Relaxed surfaces of BaHfF6 (R-3)

Miller indices refer to the conventional cell with roughly a = 7.5 Å, c = 7.5 Å. A slab's termination, or an adsorbate's site, needn't be the most stable one. Unless it was free, the lattice is the bulk crystal's, which may come from another functional.

A (11-20) slab (3 Ba, 18 F and 3 Hf atoms), relaxed in r2SCAN:
24
Lattice="4.9542 0 0 -1.2039 6.4556 0 0 0 26.2424" pbc="T T F"
F 0.81 2.162 7.992
F 3.308 4.04 8.202
F 1.018 5.081 8.957
Hf 1.837 3.268 9.28
Ba 0.005 0.004 9.505
F 2.734 1.49 9.638
F 0.393 2.726 10.583
F 2.836 4.099 10.841
F 0.274 5.645 11.591
F 4.047 0.554 12.005
F 1.789 1.841 12.783
Hf 2.477 0 13.121
Ba -0.602 3.228 13.121
F 1.962 4.614 13.46
F -0.296 5.902 14.237
F 3.477 0.811 14.651
F 0.915 2.357 15.401
F 3.357 3.73 15.66
F 1.016 4.966 16.604
Ba 3.745 6.452 16.737
Hf 1.913 3.188 16.962
F 2.733 1.375 17.285
F 0.443 2.416 18.04
F 2.941 4.293 18.25

A (41-50) slab (8 Ba, 48 F and 8 Hf atoms), relaxed in r2SCAN with the first 32 atoms held:
64
Lattice="7.466 0 0 -2.4887 11.3339 0 0 0 28.4571" pbc="T T F"
F 2.489 0.723 12.012
F 4.977 4.103 11.993
F 0 2.287 12.144
Hf -1.244 5.667 12.125
Ba 2.489 5.667 12.125
F 4.978 9.047 12.107
F 2.488 10.611 12.239
F 0 7.231 12.257
F 0 4.77 13.414
F 2.488 8.15 13.396
F 4.978 1.761 13.509
F 4.977 6.335 13.546
Ba 0 9.715 13.527
Hf 3.733 9.715 13.527
F 2.488 3.325 13.641
F 4.978 11.279 13.659
F 2.488 0.864 14.798
F 4.978 8.818 14.816
Ba 0 2.429 14.93
Hf 3.733 2.429 14.93
F 2.489 5.809 14.911
F 2.488 10.383 14.948
F 0 7.373 15.043
F 4.978 3.993 15.062
F 4.978 1.532 16.219
F 0 4.912 16.2
Hf 1.244 6.477 16.332
Ba 4.977 6.477 16.332
F 0 9.856 16.313
F 0 0.087 16.445
F 2.488 3.097 16.35
F 2.489 8.041 16.464
F 2.707 8.406 7.95
F -0.122 9.792 8.087
F -0.043 7.436 9.143
Hf 1.261 8.935 9.219
F 2.668 1.185 9.372
F -0.185 2.301 9.481
Ba 5.053 8.867 9.459
F 2.499 10.535 9.484
F 2.457 7.893 10.515
F -2.287 11.291 10.52
Hf 1.264 1.677 10.682
Ba 4.979 1.536 10.82
F 0.054 4.996 10.8
F 4.961 6.523 10.786
F 0.148 9.571 10.779
F 2.436 3.306 10.861
F 5.03 8.838 17.596
Ba 2.487 10.607 17.637
F -0.148 2.572 17.678
F 2.505 5.62 17.671
F -0.054 7.148 17.657
Hf -1.264 10.466 17.775
F 2.287 0.852 17.937
F 5.009 4.25 17.942
F 4.967 1.608 18.973
Ba 2.413 3.277 18.998
F 0.185 9.843 18.976
F 4.798 10.958 19.085
Hf 6.205 3.208 19.238
F 0.043 4.708 19.314
F 0.122 2.352 20.37
F 4.759 3.738 20.507

A (10-10) slab (5 Ba, 30 F and 5 Hf atoms), relaxed in r2SCAN with the first 14 atoms held:
40
Lattice="7.4198 0 0 0 7.466 0 0 0 27.4105" pbc="T T F"
F 1.511 4.977 11.989
F 3.322 0 12.184
F 4.834 2.489 12.609
F 6.296 4.977 12.66
F 0.387 0 13.085
F 2.199 2.489 13.28
Hf 3.71 1.244 13.705
Ba 3.71 4.977 13.705
F 5.221 0 14.13
F 7.032 2.488 14.326
F 2.586 0 14.801
F 1.124 4.978 14.751
F 4.097 2.489 15.227
F 5.908 4.978 15.422
F 3.454 2.352 7.985
F 4.758 5.182 8.349
F 2.279 5.086 9.023
Hf 3.755 3.786 9.34
Ba 3.64 0.005 9.545
F 5.274 2.543 9.877
F 7.037 4.863 10.137
F 1.108 0.013 10.422
F 2.498 2.576 10.419
F 4.109 4.913 10.983
F 5.915 7.433 10.999
Hf 0.002 6.192 11.527
Ba 7.404 2.533 11.611
Ba 0.016 7.421 15.799
Hf 7.418 3.763 15.884
F 1.505 2.522 16.411
F 3.311 5.042 16.427
F 6.312 2.475 16.989
F 4.922 7.379 16.992
F 0.382 5.091 17.274
F 2.146 7.412 17.533
Ba 3.78 2.483 17.866
Hf 3.665 6.168 18.071
F 5.141 4.869 18.387
F 2.662 4.773 19.062
F 3.966 0.137 19.426
